Relaxed point defects in In3GaP4 (P-43m)

Each is one defect in a periodic cell, named by the atoms that it adds and removes. Nearby atoms may have rearranged, and its site needn't be the most stable one. Unless it was free, the lattice is the bulk crystal's, which may come from another functional.

Cd in place of one In atom (CdGa6In17P24, charge -1), relaxed in r2SCAN:
48
Lattice="-5.7917 -5.7917 5.7917 -5.7917 5.7917 5.7917 -5.7917 0 -11.5834" pbc="T T T"
In -8.667 0.001 -8.662
P -10.198 -1.386 -7.172
P -7.16 1.376 -7.174
In -8.704 -2.926 -5.781
Ga -5.823 -0.003 -5.787
In -8.667 2.865 -5.804
P -10.208 -4.418 -4.411
P -12.955 -1.376 -4.419
P -7.191 -1.396 -4.394
P -10.198 1.386 -4.405
P -4.406 1.38 -4.406
Cd -11.578 -2.893 -2.898
In -5.805 -2.893 -2.884
In -8.706 -0.012 -2.874
In -2.895 0 -2.896
In -11.58 2.895 -2.896
P -15.97 -1.394 -1.397
P -10.207 -1.375 -1.372
P -4.41 -1.383 -1.379
P -12.963 1.386 -1.387
P -7.17 1.389 -1.384
P -10.202 4.41 -1.378
In -8.707 -2.875 -0.008
Ga -17.342 -0.004 -0.004
Ga -11.564 0.001 -0.003
Ga -5.788 0.007 0.009
In -8.689 2.896 -0.002
P -12.964 -1.387 1.379
P -7.175 -1.383 1.391
P -10.2 1.4 1.399
P -4.386 1.383 1.383
P -7.171 4.408 1.382
In -11.582 -2.893 2.889
In -5.79 -2.893 2.904
In -14.495 0 2.87
In -8.685 0.008 2.898
In -5.772 2.899 2.884
P -7.174 -4.413 4.406
P -10.2 -1.383 4.404
P -12.984 1.383 4.408
P -7.169 1.401 4.394
In -8.665 -2.875 5.799
Ga -11.585 0.008 5.786
Ga -5.807 -0.001 5.795
In -8.683 2.896 5.794
P -10.201 1.39 7.178
P -7.17 4.408 7.171
In -8.664 -0.012 8.664

Cd in place of one In atom (CdGa6In17P24, charge +1), relaxed in r2SCAN:
48
Lattice="-5.7917 -5.7917 5.7917 -5.7917 5.7917 5.7917 -5.7917 0 -11.5834" pbc="T T T"
In -8.652 -0.009 -8.685
P -7.138 1.353 -7.147
In -8.733 -2.911 -5.798
Ga -5.8 -0.034 -5.765
In -8.66 2.879 -5.801
P -10.258 -4.435 -4.445
P -7.212 -1.405 -4.404
P -10.203 1.388 -4.429
P -4.42 1.364 -4.397
Cd -11.598 -2.913 -2.91
In -5.819 -2.913 -2.885
In -14.46 -0.015 -2.905
In -8.731 -0.018 -2.908
In -2.902 -0.017 -2.904
In -11.595 2.883 -2.906
In -5.8 2.881 -2.894
P -4.427 -1.387 -1.392
P -10.259 -1.346 -1.353
P -12.987 1.391 -1.38
P -7.194 1.37 -1.386
P -10.213 4.393 -1.376
In -8.738 -2.914 -0.013
Ga -11.612 0.031 0.03
Ga -5.797 -0.017 -0.005
In -8.693 2.875 -0.002
P -12.976 -1.382 1.397
P -7.196 -1.389 1.367
P -10.211 1.395 1.399
P -4.395 1.379 1.372
P -7.176 4.4 1.372
In -5.799 -2.908 2.877
In -14.537 -0.011 2.875
In -8.697 -0.004 2.887
In -5.781 2.882 2.865
P -7.175 -4.427 4.383
P -10.203 -1.386 4.405
P -4.421 -1.382 4.383
P -13.003 1.379 4.397
P -7.185 1.399 4.373
P -4.39 4.384 4.387
Ga -5.79 0.032 5.741
Ga -5.794 5.755 5.75
In -8.656 -2.916 5.783
Ga -11.599 -0.016 5.778
In -8.705 2.874 5.775
P -7.142 -1.34 7.129
P -10.208 1.372 7.158
P -7.183 4.395 7.152

Cd in place of one In atom (CdGa6In17P24, charge +3), loosely relaxed in r2SCAN:
48
Lattice="-5.7917 -5.7917 5.7917 -5.7917 5.7917 5.7917 -5.7917 0 -11.5834" pbc="T T T"
P -7.266 1.322 -7.08
P -10.284 4.405 -7.046
Ga -11.336 -0.038 -5.894
In -8.652 -2.784 -5.828
Ga -5.869 -0.021 -5.728
In -8.707 2.882 -5.703
P -10.878 -3.744 -4.859
P -12.235 -2.099 -4.87
P -10.194 1.342 -4.361
P -4.478 1.391 -4.425
P -7.192 -1.41 -4.329
In -2.997 -0.076 -3
In -11.605 2.899 -2.943
In -5.782 -2.904 -2.839
In -8.662 0.02 -2.844
In -14.736 0.225 -2.574
Cd -11.605 -2.865 -2.409
P -4.4 -1.395 -1.361
P -7.158 1.407 -1.378
P -10.287 4.392 -1.351
P -10.171 -1.251 -1.264
P -12.926 1.399 -1.32
Ga -0.238 0.037 -0.105
Ga -5.777 0.019 -0.019
In -8.696 2.867 0.003
In -8.733 -2.894 0.055
Ga -11.536 0.064 0.127
P -1.399 -1.374 1.36
P -12.976 -1.348 1.405
P -7.169 -1.348 1.351
P -4.418 1.426 1.371
P -7.183 4.378 1.373
P -10.166 1.426 1.472
In -5.801 -2.912 2.796
In -2.849 0.074 2.8
In -11.558 -2.88 2.938
In -8.625 0.012 2.915
In -5.816 2.892 2.906
In -14.253 -0.228 3.23
P -7.283 -4.436 4.179
P -4.314 -1.385 4.192
P -10.158 -1.345 4.424
P -7.095 1.314 4.475
P -12.931 1.426 4.517
In -8.721 -2.987 5.696
Ga -11.568 -0.043 5.834
In -8.642 2.881 5.759
P -10.138 1.347 7.141

Cd in place of one In atom (CdGa6In17P24, atomic moments summing to 0.6 μB), relaxed in r2SCAN:
48
Lattice="-5.7917 -5.7917 5.7917 -5.7917 5.7917 5.7917 -5.7917 0 -11.5834" pbc="T T T"
In -8.651 0.002 -8.671
P -7.14 1.368 -7.151
In -8.715 -2.913 -5.786
Ga -5.804 -0.02 -5.771
In -8.655 2.879 -5.797
Ga -11.562 5.771 -5.811
P -10.227 -4.424 -4.426
P -7.197 -1.399 -4.394
P -12.933 -1.345 -4.432
P -10.194 1.396 -4.413
P -4.411 1.374 -4.394
Cd -11.582 -2.906 -2.901
In -5.807 -2.898 -2.88
In -14.453 -0.005 -2.904
In -8.712 -0.007 -2.893
In -2.892 -0.007 -2.896
In -11.581 2.896 -2.896
In -5.788 2.896 -2.889
P -15.963 -1.398 -1.397
P -4.413 -1.382 -1.382
P -10.231 -1.348 -1.356
P -12.971 1.397 -1.379
P -7.178 1.381 -1.381
P -10.199 4.404 -1.374
In -8.721 -2.899 -0.007
Ga -11.589 0.026 0.023
Ga -5.787 -0.001 0.005
In -8.684 2.892 0.002
P -12.964 -1.38 1.396
P -7.185 -1.384 1.378
P -10.198 1.402 1.404
P -4.385 1.383 1.382
P -7.167 4.406 1.383
In -5.79 -2.895 2.892
In -14.51 0.001 2.878
In -8.684 0.005 2.897
In -5.769 2.896 2.88
P -7.166 -4.418 4.398
P -10.19 -1.381 4.415
P -4.408 -1.379 4.398
P -12.985 1.383 4.408
P -7.171 1.404 4.387
In -8.649 -2.897 5.798
Ga -11.586 0 5.789
Ga -5.787 0.026 5.769
In -8.688 2.892 5.788
P -10.197 1.385 7.172
P -7.171 4.405 7.167

Cd in place of one In atom (CdGa6In17P24, charge +2, atomic moments summing to 0.5 μB), relaxed in r2SCAN:
48
Lattice="-5.7917 -5.7917 5.7917 -5.7917 5.7917 5.7917 -5.7917 0 -11.5834" pbc="T T T"
P -7.285 1.329 -7.069
P -10.277 4.402 -7.063
Ga -11.372 -0.075 -5.898
In -8.686 -2.787 -5.837
Ga -5.884 -0.01 -5.731
In -8.735 2.875 -5.7
P -10.859 -3.749 -4.785
P -12.279 -2.081 -4.822
P -10.22 1.332 -4.363
P -4.476 1.39 -4.425
P -7.198 -1.42 -4.336
In -3.001 -0.078 -3.006
In -8.676 0.008 -2.854
In -11.615 2.9 -2.941
In -5.789 -2.899 -2.836
In -14.695 0.185 -2.604
Cd -11.599 -2.865 -2.384
P -4.401 -1.395 -1.358
P -7.163 1.401 -1.388
P -10.291 4.4 -1.356
P -12.933 1.403 -1.32
P -10.148 -1.264 -1.248
Ga -0.206 0.077 -0.111
Ga -5.776 0.024 -0.009
In -8.696 2.868 -0.008
In -8.714 -2.873 0.076
Ga -11.535 0.058 0.109
P -1.382 -1.358 1.346
P -7.147 -1.357 1.373
P -12.989 -1.346 1.4
P -4.406 1.434 1.358
P -7.183 4.37 1.372
P -10.175 1.429 1.464
In -5.776 -2.909 2.822
In -2.841 0.086 2.791
In -11.566 -2.877 2.929
In -8.631 0.014 2.906
In -5.807 2.883 2.907
In -14.272 -0.203 3.215
P -7.277 -4.444 4.17
P -4.297 -1.372 4.193
P -10.156 -1.354 4.412
P -7.104 1.316 4.462
P -12.932 1.426 4.524
In -8.692 -2.985 5.677
Ga -11.559 -0.053 5.831
In -8.632 2.885 5.763
P -10.129 1.342 7.141
